Relaxed structures from a DFT study of interstitial H near the interface of SiO2 on the polar faces of GaN

They can include metastable forms and reference structures, such as a clean host or a free molecule. Learned potentials proposed many of the starting structures, and made any amorphous part.

A periodic cell (Ga79H7N75O73Si33, charge +1), relaxed in r2SCAN:
267
Lattice="11.4786 0 0 -0.4415 11.4701 0 0.483 -0.349 25.1699" pbc="T T T"
N 2.298 8.875 0.435
N 8.459 7.256 0.489
N 4.583 11.136 0.611
N 9.38 4.217 0.695
N 6.251 4.905 0.739
N 3.223 5.756 0.709
N 0.121 6.507 0.717
N 5.404 8.032 0.698
N 1.882 0.488 0.84
N 1.004 3.492 0.843
N 10.707 9.596 0.815
N 7.711 10.354 0.825
N 10.303 1.212 0.891
N 7.194 1.945 0.895
N 4.108 2.746 0.961
Ga 4.061 9.37 1.239
Ga 8.011 5.46 1.272
Ga 1.884 7.085 1.275
Ga 10.266 7.768 1.263
Ga 1.028 10.118 1.325
Ga 6.745 0.138 1.398
Ga 3.708 0.911 1.362
Ga 8.972 2.461 1.44
Ga 2.758 4.018 1.437
Ga 11.124 4.765 1.371
Ga 4.992 6.216 1.381
Ga 7.18 8.56 1.358
Ga 0.557 1.727 1.501
Ga 5.876 3.209 1.529
Ga 9.455 10.913 1.499
N 1.896 7.065 3.249
N 10.247 7.797 3.239
N 4.086 9.336 3.224
N 6.749 0.136 3.343
N 3.674 0.909 3.332
N 11.143 4.743 3.319
N 8.056 5.519 3.25
N 4.983 6.272 3.314
N 7.186 8.554 3.286
N 1.017 10.09 3.279
N 0.576 1.695 3.415
N 8.948 2.458 3.384
N 5.865 3.21 3.436
N 2.762 3.995 3.365
N 9.41 10.864 3.41
Ga 0.118 6.541 3.911
Ga 8.507 7.278 3.947
Ga 5.405 8.064 3.935
Ga 2.342 8.834 3.939
Ga 1.906 0.396 3.973
Ga 10.283 1.19 4.031
Ga 7.188 1.919 4.015
Ga 4.079 2.699 4.008
Ga 0.996 3.491 4.001
Ga 9.372 4.26 3.968
Ga 6.313 5.015 3.987
Ga 3.212 5.786 3.955
Ga 10.738 9.56 3.953
Ga 7.631 10.334 3.985
Ga 4.538 11.098 3.969
N 1.892 0.392 5.92
N 7.172 1.924 5.945
N 0.994 3.472 5.928
N 9.368 4.255 5.913
N 6.303 5.013 5.928
N 3.226 5.773 5.895
N 0.124 6.533 5.876
N 8.503 7.287 5.901
N 5.423 8.06 5.898
N 2.347 8.839 5.894
N 10.744 9.568 5.9
N 7.633 10.333 5.929
N 4.543 11.1 5.925
N 10.283 1.173 5.97
N 4.075 2.704 5.952
Ga 8.936 2.462 6.544
Ga 11.145 4.741 6.536
Ga 1.904 7.048 6.509
Ga 10.269 7.801 6.543
Ga 6.753 0.139 6.577
Ga 3.649 0.903 6.562
Ga 0.592 1.682 6.572
Ga 5.856 3.225 6.562
Ga 2.748 4.004 6.561
Ga 8.052 5.518 6.599
Ga 4.981 6.28 6.578
Ga 7.185 8.556 6.578
Ga 4.109 9.321 6.579
Ga 1.013 10.091 6.581
Ga 9.412 10.829 6.555
N 1.928 7.048 8.434
N 6.764 0.14 8.529
N 3.643 0.903 8.51
N 0.606 1.67 8.525
N 8.92 2.455 8.468
N 5.844 3.229 8.505
N 2.718 4.013 8.498
N 11.14 4.717 8.476
N 4.988 6.275 8.538
N 10.262 7.8 8.492
N 7.197 8.559 8.539
N 4.127 9.317 8.549
N 9.433 10.813 8.5
N 8.032 5.511 8.559
N 1.016 10.094 8.554
Ga 10.268 1.176 9.023
Ga 0.159 6.523 9.004
Ga 7.164 1.949 9.139
Ga 4.049 2.73 9.068
Ga 9.372 4.221 9.135
Ga 2.334 8.797 9.147
Ga 4.545 11.133 9.133
Ga 1.907 0.398 9.232
Ga 0.976 3.462 9.189
Ga 6.263 4.986 9.243
Ga 3.213 5.775 9.181
Ga 8.512 7.285 9.203
Ga 5.46 8.029 9.212
Ga 10.747 9.544 9.211
Ga 7.673 10.342 9.176
N 10.233 1.183 10.9
N 0.226 6.521 10.868
N 3.986 2.759 10.95
N 7.125 1.953 11.087
N 9.356 4.202 11.073
N 3.225 5.765 11.103
N 2.374 8.798 11.095
N 7.739 10.364 11.123
N 4.536 11.149 11.113
N 0.903 3.429 11.211
N 8.51 7.266 11.18
N 5.486 8.05 11.231
N 10.791 9.484 11.248
N 1.929 0.404 11.289
N 6.214 4.954 11.255
Ga 4.129 9.34 11.486
Ga 11.108 4.84 11.603
Ga 6.798 0.157 11.711
Ga 3.748 1.045 11.744
Ga 0.436 1.573 11.702
Ga 8.921 2.412 11.675
Ga 5.719 3.116 11.723
Ga 10.351 7.594 11.669
Ga 9.538 10.903 11.683
Ga 2.72 3.999 11.795
Ga 8.016 5.446 11.768
Ga 1.894 6.998 11.79
Ga 7.272 8.614 11.893
Ga 1.094 10.032 11.918
Ga 4.912 6.267 11.957
O 10.637 6.03 13.059
O 10.954 0.306 13.191
O 4.876 2.012 13.2
H 2.737 3.937 13.319
H 1.683 6.932 13.299
O 8.931 1.971 13.437
O 6.647 -0.177 13.452
O 8.179 5.298 13.559
O 7.414 8.924 13.69
O 1.47 9.76 13.665
O 4.792 6.384 13.784
Si 9.606 5.562 14.235
Si 9.82 0.908 14.256
Si 7.079 10.342 14.408
Si 4.955 2.394 14.8
O 8.499 11.106 14.771
O 6.053 3.611 14.851
O 3.139 8.062 14.948
Si 2.387 9.492 14.943
O 10.127 4.23 14.963
O 3.563 10.624 14.951
Si 3.925 6.659 15.117
O 3.506 2.881 15.325
O 2.822 5.463 15.321
O 9.627 6.811 15.273
O 10.582 1.658 15.471
O 5.438 1.182 15.746
O 0.977 3.487 15.663
O 6.114 10.22 15.723
Si 10.893 3.186 15.922
Si 2.491 3.996 15.913
O 7.377 5.795 16.033
Si 4.748 11.061 15.973
Si 6.775 4.269 16.145
O 1.535 9.613 16.304
Si 8.522 6.899 16.43
O 4.792 6.758 16.529
O 7.896 3.238 16.685
O 8.177 8.47 16.686
O 10.488 9.835 16.879
O 5.622 4.401 17.286
O 10.351 3.329 17.464
O 2.617 4.071 17.504
Si 0.499 9.599 17.506
Si 9.014 9.595 17.501
O 4.237 10.786 17.488
O 8.095 10.905 17.718
Si 5.263 5.893 17.834
O 9.124 6.418 17.859
Si 8.821 3.154 18.019
O 0.564 8.173 18.3
O 0.871 10.802 18.547
O 6.595 6.388 18.674
O 8.595 1.77 18.811
Si 2.743 4.83 18.9
O 4.061 5.779 18.904
Si 4.865 -0.198 19.017
Si 7.989 0.292 18.991
Si 8.116 5.9 19.018
O 9.387 9.144 19.045
O 8.336 4.3 19.072
O 6.406 0.271 19.162
O 1.459 5.782 19.183
O 3.957 1.122 19.283
Si 1.039 7.288 19.567
O 2.872 3.631 19.954
O 4.042 10.021 20.005
Si 1.204 -0.163 20.086
O 1.631 1.376 20.33
Si 3.112 2.08 20.294
O 2.299 8.007 20.267
Si 9.425 10.116 20.331
O 8.595 6.542 20.427
O 8.137 11.059 20.355
O 11.246 7.148 20.614
O 10.709 11.033 20.554
Si 2.899 9.351 20.951
O 1.694 10.424 21.054
Si 9.789 7.219 21.237
O 9.409 8.878 21.472
O 3.971 2.198 21.655
O 5.351 0.04 22.333
O 3.276 8.939 22.485
H 9.002 8.938 22.472
Si 4.838 1.485 22.796
O 9.658 6.745 22.787
O 5.818 8.991 23.433
O 4.951 4.514 23.488
O 11.063 4.637 23.53
O 2.348 5.06 23.543
O 1.124 7.667 23.496
O 6.054 2.25 23.561
O 9.777 2.274 23.6
O 8.371 4.477 23.637
O 6.996 6.639 23.645
O 1.127 1.209 23.713
O 8.487 8.701 23.673
O 7.766 -0.216 23.803
O 4.285 6.94 23.799
Si 2.295 8.719 23.784
Ga 5.57 10.724 23.806
O 9.881 10.718 23.774
O 3.704 1.049 23.942
Ga 0.793 5.913 23.939
Si 8.549 7.047 23.941
O 1.644 10.218 23.858
Si 9.798 3.809 24.046
Ga 6.614 4.005 23.969
Ga 10.862 0.947 24.095
Si 3.794 5.403 24.084
Si 5.733 7.588 24.104
Si 2.314 0.297 24.252
Si 8.435 10.238 24.273
H 7.644 1.564 25.039
H 1.5 3.089 24.99
H 11.151 9.361 24.968
H 4.666 2.414 25.116

A periodic cell (Ga79H7N75O73Si33, charge +1), relaxed in r2SCAN:
267
Lattice="11.4786 0 0 -0.4415 11.4701 0 0.483 -0.349 25.1699" pbc="T T T"
N 2.314 8.859 0.414
N 8.46 7.226 0.496
N 4.615 11.124 0.617
N 9.389 4.194 0.682
N 6.259 4.89 0.726
N 3.232 5.745 0.7
N 0.123 6.492 0.691
N 5.426 8.046 0.656
N 1.896 0.468 0.828
N 1.018 3.478 0.834
N 10.722 9.574 0.817
N 7.734 10.368 0.84
N 10.32 1.193 0.892
N 7.208 1.933 0.894
N 4.121 2.732 0.958
Ga 4.071 9.357 1.238
Ga 8.025 5.441 1.263
Ga 1.882 7.063 1.262
Ga 10.266 7.745 1.256
Ga 7.219 8.564 1.341
Ga 1.035 10.103 1.326
Ga 6.786 0.13 1.427
Ga 3.715 0.903 1.365
Ga 8.991 2.445 1.437
Ga 2.769 4.003 1.436
Ga 11.13 4.749 1.355
Ga 5.005 6.2 1.37
Ga 0.568 1.714 1.494
Ga 5.89 3.198 1.526
Ga 9.47 10.9 1.503
N 8.066 5.505 3.245
N 1.904 7.055 3.235
N 10.257 7.784 3.235
N 4.098 9.326 3.212
N 3.686 0.897 3.327
N 11.154 4.732 3.307
N 4.994 6.269 3.298
N 7.196 8.546 3.277
N 1.03 10.078 3.274
N 6.761 0.129 3.358
N 0.591 1.685 3.409
N 8.961 2.446 3.382
N 5.876 3.2 3.433
N 2.774 3.986 3.361
N 9.426 10.853 3.417
Ga 3.222 5.779 3.949
Ga 0.126 6.528 3.907
Ga 8.515 7.266 3.941
Ga 5.421 8.056 3.932
Ga 2.352 8.821 3.936
Ga 1.916 0.386 3.973
Ga 10.297 1.179 4.032
Ga 7.201 1.915 4.021
Ga 4.091 2.69 4.008
Ga 1.005 3.482 3.998
Ga 9.384 4.249 3.965
Ga 6.324 5.007 3.983
Ga 10.75 9.546 3.954
Ga 7.648 10.322 3.989
Ga 4.549 11.089 3.973
N 1.902 0.384 5.918
N 7.182 1.92 5.948
N 1.004 3.466 5.924
N 9.378 4.249 5.909
N 6.311 5.008 5.923
N 3.236 5.768 5.888
N 0.134 6.525 5.871
N 8.512 7.28 5.897
N 5.432 8.054 5.892
N 2.358 8.832 5.888
N 10.756 9.56 5.899
N 7.644 10.326 5.931
N 4.552 11.093 5.925
N 10.294 1.167 5.97
N 4.084 2.697 5.95
Ga 8.948 2.457 6.547
Ga 11.155 4.735 6.537
Ga 1.913 7.041 6.51
Ga 10.278 7.793 6.543
Ga 6.763 0.133 6.579
Ga 3.657 0.897 6.565
Ga 0.602 1.677 6.575
Ga 5.865 3.221 6.564
Ga 2.756 3.998 6.561
Ga 8.061 5.512 6.598
Ga 4.991 6.275 6.578
Ga 7.196 8.548 6.579
Ga 4.119 9.313 6.581
Ga 1.023 10.083 6.583
Ga 9.425 10.822 6.556
N 1.937 7.045 8.433
N 6.771 0.137 8.529
N 3.651 0.9 8.511
N 0.615 1.668 8.526
N 8.929 2.453 8.469
N 5.851 3.228 8.505
N 2.725 4.01 8.497
N 11.148 4.714 8.476
N 4.996 6.272 8.536
N 10.271 7.796 8.491
N 7.205 8.555 8.538
N 4.135 9.314 8.548
N 9.443 10.81 8.499
N 8.04 5.507 8.557
N 1.025 10.09 8.555
Ga 10.276 1.173 9.026
Ga 0.167 6.519 9.008
Ga 7.172 1.947 9.14
Ga 4.056 2.728 9.071
Ga 9.38 4.219 9.139
Ga 4.552 11.13 9.136
Ga 1.915 0.395 9.239
Ga 0.984 3.459 9.196
Ga 6.271 4.984 9.247
Ga 3.222 5.771 9.184
Ga 8.52 7.281 9.205
Ga 5.467 8.026 9.215
Ga 2.343 8.793 9.152
Ga 10.755 9.541 9.216
Ga 7.682 10.339 9.175
N 10.24 1.183 10.9
N 0.232 6.521 10.871
N 3.993 2.759 10.953
N 7.132 1.955 11.086
N 9.363 4.205 11.076
N 3.234 5.765 11.105
N 2.382 8.798 11.099
N 7.748 10.365 11.12
N 4.542 11.15 11.115
N 0.907 3.429 11.216
N 8.518 7.267 11.178
N 5.492 8.05 11.232
N 1.936 0.405 11.291
N 6.222 4.955 11.257
N 10.797 9.485 11.251
Ga 4.137 9.34 11.494
Ga 11.113 4.843 11.614
Ga 6.808 0.158 11.707
Ga 3.755 1.047 11.75
Ga 0.44 1.572 11.717
Ga 8.928 2.415 11.676
Ga 5.726 3.118 11.732
Ga 10.357 7.593 11.679
Ga 9.545 10.906 11.687
Ga 2.726 3.999 11.801
Ga 8.023 5.449 11.777
Ga 1.902 6.997 11.795
Ga 7.281 8.615 11.89
Ga 1.101 10.032 11.924
Ga 4.92 6.267 11.966
O 10.634 6.046 13.062
O 10.971 0.33 13.193
O 4.888 2.039 13.21
H 2.744 3.94 13.325
H 1.688 6.926 13.303
O 6.657 -0.171 13.447
O 8.94 1.984 13.438
O 8.181 5.316 13.569
O 7.426 8.93 13.683
O 1.457 9.76 13.672
O 4.805 6.381 13.791
Si 9.607 5.581 14.249
Si 9.831 0.926 14.261
Si 7.09 10.348 14.403
Si 4.965 2.421 14.814
O 8.512 11.113 14.755
O 6.059 3.639 14.875
O 3.158 8.075 14.921
Si 2.388 9.496 14.944
O 3.557 10.638 14.935
O 10.138 4.244 14.96
Si 3.936 6.672 15.123
O 3.514 2.902 15.341
O 2.828 5.48 15.327
O 9.634 6.823 15.29
O 10.583 1.677 15.479
O 5.443 1.192 15.741
O 0.982 3.501 15.676
O 6.114 10.226 15.707
Si 10.895 3.205 15.935
Si 2.495 4.016 15.928
O 7.373 5.844 16.044
Si 4.75 11.07 15.953
Si 6.777 4.316 16.165
O 1.549 9.592 16.313
Si 8.524 6.947 16.445
O 4.791 6.789 16.54
O 7.904 3.296 16.705
O 8.191 8.526 16.657
O 10.502 9.883 16.855
O 5.622 4.441 17.305
O 10.354 3.359 17.475
O 2.616 4.101 17.518
Si 0.493 9.596 17.503
Si 9.021 9.658 17.483
O 4.238 10.78 17.464
O 8.102 10.978 17.678
Si 5.268 5.934 17.854
O 9.114 6.485 17.882
Si 8.822 3.21 18.046
O 0.524 8.161 18.286
O 0.905 10.779 18.556
O 6.593 6.43 18.701
O 8.571 1.826 18.827
Si 2.741 4.863 18.914
O 4.052 5.823 18.914
Si 4.87 -0.171 18.978
Si 8 0.327 18.981
O 9.38 9.209 19.011
O 6.406 0.285 19.14
O 8.357 4.366 19.095
Si 8.129 5.973 19.066
O 3.962 1.152 19.221
O 1.447 5.793 19.21
Si 0.974 7.293 19.576
O 2.903 3.656 19.963
O 4.018 10.061 19.991
Si 1.177 -0.138 20.073
O 2.255 8.039 20.241
O 1.647 1.394 20.295
Si 3.125 2.093 20.251
O 8.129 11.088 20.334
Si 9.414 10.118 20.358
O 8.588 6.621 20.472
O 10.682 11.11 20.51
O 11.221 7.159 20.643
Si 2.847 9.386 20.887
O 1.666 10.458 21.077
Si 9.759 7.384 21.287
O 9.444 8.965 21.482
O 4.004 2.152 21.609
O 5.312 -0.028 22.389
O 3.3 8.92 22.438
Si 4.828 1.458 22.782
O 9.677 6.805 22.834
H 4.686 8.918 22.784
O 5.579 8.947 23.319
O 6.069 2.192 23.541
O 4.929 4.436 23.508
O 11.059 4.593 23.51
O 2.335 5.044 23.54
O 1.152 7.644 23.462
O 9.78 2.215 23.611
O 8.368 4.404 23.61
O 6.982 6.548 23.614
O 1.111 1.172 23.705
O 7.811 -0.268 23.765
O 4.306 6.888 23.765
O 8.172 8.637 23.823
Si 2.288 8.702 23.785
O 1.693 10.211 23.827
O 9.925 10.614 23.818
O 3.685 1.083 23.934
Ga 0.764 5.894 23.904
Si 8.532 7.06 23.937
Ga 5.626 10.803 23.878
Si 9.799 3.76 24.027
Ga 6.619 3.963 23.951
Ga 10.853 0.875 24.091
Si 3.784 5.356 24.079
Si 5.76 7.504 24.099
Si 2.317 0.292 24.242
Si 8.459 10.157 24.246
H 7.671 1.553 25.039
H 1.511 3.076 24.981
H 11.144 9.351 24.972
H 4.668 2.402 25.112

A periodic cell (Ga79H7N75O73Si33, charge -1), relaxed in r2SCAN:
267
Lattice="11.4786 0 0 -0.4415 11.4701 0 0.483 -0.349 25.1699" pbc="T T T"
N 8.391 7.169 0.493
N 2.253 8.908 0.463
N 4.526 11.141 0.614
N 9.292 4.19 0.73
N 3.119 5.764 0.733
N 0.021 6.531 0.68
N 1.824 0.511 0.831
N 0.933 3.497 0.839
N 6.176 4.895 0.785
N 5.296 8.048 0.766
N 10.652 9.582 0.809
N 7.654 10.323 0.817
N 10.23 1.197 0.894
N 7.128 1.923 0.893
N 4.042 2.756 0.986
Ga 1.776 7.106 1.236
Ga 10.134 7.748 1.215
Ga 3.653 0.916 1.348
Ga 11.05 4.784 1.317
Ga 7.947 5.473 1.285
Ga 7.16 8.496 1.258
Ga 3.998 9.39 1.268
Ga 0.96 10.13 1.296
Ga 6.715 0.102 1.361
Ga 8.902 2.44 1.437
Ga 2.682 4.024 1.435
Ga 4.908 6.219 1.388
Ga 0.48 1.732 1.474
Ga 5.822 3.192 1.518
Ga 9.377 10.887 1.459
N 1.83 7.07 3.242
N 10.187 7.794 3.239
N 6.7 0.127 3.335
N 3.622 0.908 3.332
N 11.087 4.744 3.301
N 7.996 5.501 3.283
N 4.92 6.263 3.331
N 7.132 8.538 3.262
N 4.03 9.342 3.257
N 0.961 10.096 3.27
N 0.52 1.695 3.404
N 8.894 2.446 3.393
N 5.813 3.197 3.442
N 2.703 3.994 3.373
N 9.357 10.855 3.397
Ga 1.852 0.397 3.948
Ga 9.322 4.252 3.949
Ga 3.146 5.791 3.938
Ga 0.054 6.543 3.881
Ga 8.448 7.275 3.924
Ga 5.365 8.062 3.908
Ga 2.281 8.835 3.922
Ga 10.683 9.552 3.921
Ga 7.579 10.31 3.944
Ga 10.231 1.174 4.004
Ga 7.135 1.905 4
Ga 4.026 2.698 3.993
Ga 0.934 3.493 3.979
Ga 6.256 5.004 3.979
Ga 4.493 11.101 3.958
N 1.855 0.389 5.911
N 7.133 1.918 5.944
N 0.955 3.468 5.92
N 9.333 4.247 5.91
N 6.26 5.005 5.934
N 3.184 5.769 5.893
N 0.085 6.528 5.87
N 8.464 7.281 5.901
N 5.385 8.054 5.895
N 2.306 8.836 5.892
N 10.707 9.563 5.888
N 7.594 10.325 5.916
N 4.506 11.1 5.927
N 10.246 1.164 5.96
N 4.035 2.7 5.952
Ga 3.612 0.9 6.546
Ga 0.554 1.678 6.547
Ga 8.902 2.454 6.521
Ga 5.819 3.218 6.548
Ga 2.709 4.001 6.545
Ga 11.109 4.738 6.515
Ga 1.865 7.044 6.491
Ga 10.231 7.796 6.52
Ga 9.374 10.82 6.527
Ga 6.721 0.13 6.558
Ga 8.015 5.513 6.577
Ga 4.942 6.277 6.562
Ga 7.149 8.549 6.558
Ga 4.074 9.316 6.557
Ga 0.973 10.088 6.557
N 1.911 7.041 8.423
N 6.743 0.134 8.522
N 3.622 0.899 8.506
N 0.584 1.665 8.511
N 8.899 2.448 8.454
N 5.822 3.224 8.503
N 2.698 4.008 8.495
N 11.12 4.713 8.466
N 8.01 5.505 8.549
N 4.965 6.27 8.536
N 10.241 7.795 8.484
N 7.175 8.552 8.532
N 4.106 9.314 8.541
N 0.993 10.089 8.541
N 9.412 10.805 8.485
Ga 10.246 1.168 8.999
Ga 0.142 6.519 8.982
Ga 7.147 1.944 9.122
Ga 4.029 2.726 9.06
Ga 9.352 4.216 9.11
Ga 2.314 8.792 9.123
Ga 4.526 11.127 9.116
Ga 1.885 0.392 9.211
Ga 0.956 3.454 9.169
Ga 6.245 4.982 9.23
Ga 3.194 5.77 9.176
Ga 8.491 7.278 9.187
Ga 5.44 8.024 9.197
Ga 10.728 9.539 9.192
Ga 7.654 10.335 9.155
N 0.229 6.517 10.848
N 10.226 1.174 10.879
N 3.983 2.754 10.951
N 9.354 4.198 11.048
N 7.127 1.95 11.074
N 3.226 5.759 11.109
N 2.365 8.79 11.069
N 7.735 10.36 11.104
N 4.532 11.144 11.111
N 0.899 3.419 11.197
N 6.215 4.951 11.249
N 8.506 7.26 11.173
N 5.48 8.05 11.228
N 10.792 9.478 11.249
N 1.924 0.397 11.272
Ga 4.115 9.332 11.472
Ga 11.106 4.831 11.573
Ga 6.798 0.155 11.694
Ga 3.74 1.038 11.718
Ga 0.429 1.563 11.689
Ga 8.923 2.412 11.653
Ga 5.723 3.115 11.72
Ga 10.349 7.585 11.651
Ga 9.535 10.898 11.66
Ga 2.712 3.991 11.793
Ga 8.019 5.437 11.761
Ga 1.89 6.997 11.78
Ga 7.272 8.614 11.88
Ga 1.103 10.027 11.912
Ga 4.92 6.264 11.96
O 10.662 6.018 13.028
O 10.997 0.322 13.159
O 4.935 2.054 13.205
H 2.716 3.921 13.319
H 1.702 6.96 13.296
O 6.696 -0.144 13.444
O 8.993 2.011 13.424
O 8.225 5.257 13.546
O 1.603 9.766 13.635
O 7.458 8.954 13.669
O 4.892 6.389 13.792
Si 9.88 0.941 14.235
Si 9.645 5.562 14.22
Si 7.131 10.372 14.394
O 8.554 11.14 14.742
Si 5.038 2.421 14.808
O 6.147 3.622 14.89
Si 2.476 9.495 14.95
O 10.209 4.262 14.976
O 3.281 8.088 14.962
O 3.617 10.658 14.994
Si 4.053 6.674 15.147
O 9.666 6.848 15.204
O 3.591 2.917 15.324
O 2.92 5.501 15.311
O 10.684 1.69 15.421
O 5.514 1.203 15.747
O 1.075 3.531 15.679
O 6.175 10.239 15.71
Si 10.99 3.209 15.916
Si 2.592 4.041 15.923
O 7.485 5.781 16.029
Si 4.82 11.087 15.997
Si 6.897 4.256 16.182
O 1.574 9.568 16.274
Si 8.614 6.911 16.418
O 4.929 6.737 16.559
O 8.02 3.216 16.697
O 8.241 8.472 16.674
O 10.545 9.842 16.861
O 5.777 4.401 17.349
O 10.474 3.311 17.46
O 2.769 4.138 17.5
Si 0.555 9.611 17.501
Si 9.074 9.601 17.509
O 4.343 10.82 17.517
O 8.152 10.918 17.697
O 9.289 6.406 17.794
Si 5.452 5.904 17.891
Si 8.949 3.14 18.039
O 0.628 8.217 18.336
O 0.96 10.856 18.476
O 6.811 6.394 18.71
O 8.742 1.758 18.833
Si 2.88 4.89 18.909
Si 4.976 -0.118 19.038
Si 8.107 0.284 19.017
O 4.239 5.788 18.95
Si 8.373 5.926 19.05
O 9.431 9.133 19.02
O 8.497 4.307 19.067
O 1.61 5.859 19.143
O 6.515 0.352 19.163
O 4.057 1.203 19.248
Si 1.175 7.35 19.6
O 2.931 3.672 19.943
Si 1.251 -0.138 20.029
O 4.157 10.133 20.053
O 2.508 8.072 20.157
O 1.711 1.395 20.282
Si 3.182 2.119 20.277
O 9.042 6.496 20.383
Si 9.51 10.033 20.377
O 8.214 11.005 20.354
O 10.754 11.069 20.446
O 11.511 7.21 20.741
Si 2.988 9.411 20.932
O 1.737 10.431 20.984
Si 10.026 7.317 21.402
O 9.604 8.89 21.495
O 4.033 2.241 21.633
H 8.03 6.795 22.218
O 5.3 0.108 22.435
O 3.307 8.977 22.46
Si 4.832 1.582 22.859
O 10.129 6.785 22.982
O 4.747 4.49 23.536
O 1.155 7.739 23.507
O 5.711 8.92 23.454
O 6.054 2.385 23.579
O 11.105 4.432 23.625
O 2.16 5.154 23.56
Si 8.443 6.833 23.629
O 0.997 1.176 23.721
O 9.585 2.238 23.667
O 8.393 4.651 23.654
Ga 0.534 6.024 23.834
O 8.297 8.491 23.839
Si 2.336 8.751 23.774
O 1.732 10.275 23.83
O 9.845 10.618 23.804
Ga 5.555 10.668 23.803
O 7.312 11.129 23.763
O 3.601 1.214 23.938
O 6.736 6.406 23.913
O 4.122 6.972 23.857
Ga 6.506 4.24 23.988
Ga 10.717 0.887 24.086
Si 9.736 3.781 24.086
Si 3.61 5.431 24.097
Si 2.262 0.356 24.236
Si 5.614 7.544 24.182
Si 8.393 10.04 24.195
H 7.585 1.584 25.036
H 1.418 3.126 24.983
H 11.08 9.338 24.959
H 4.597 2.457 25.142
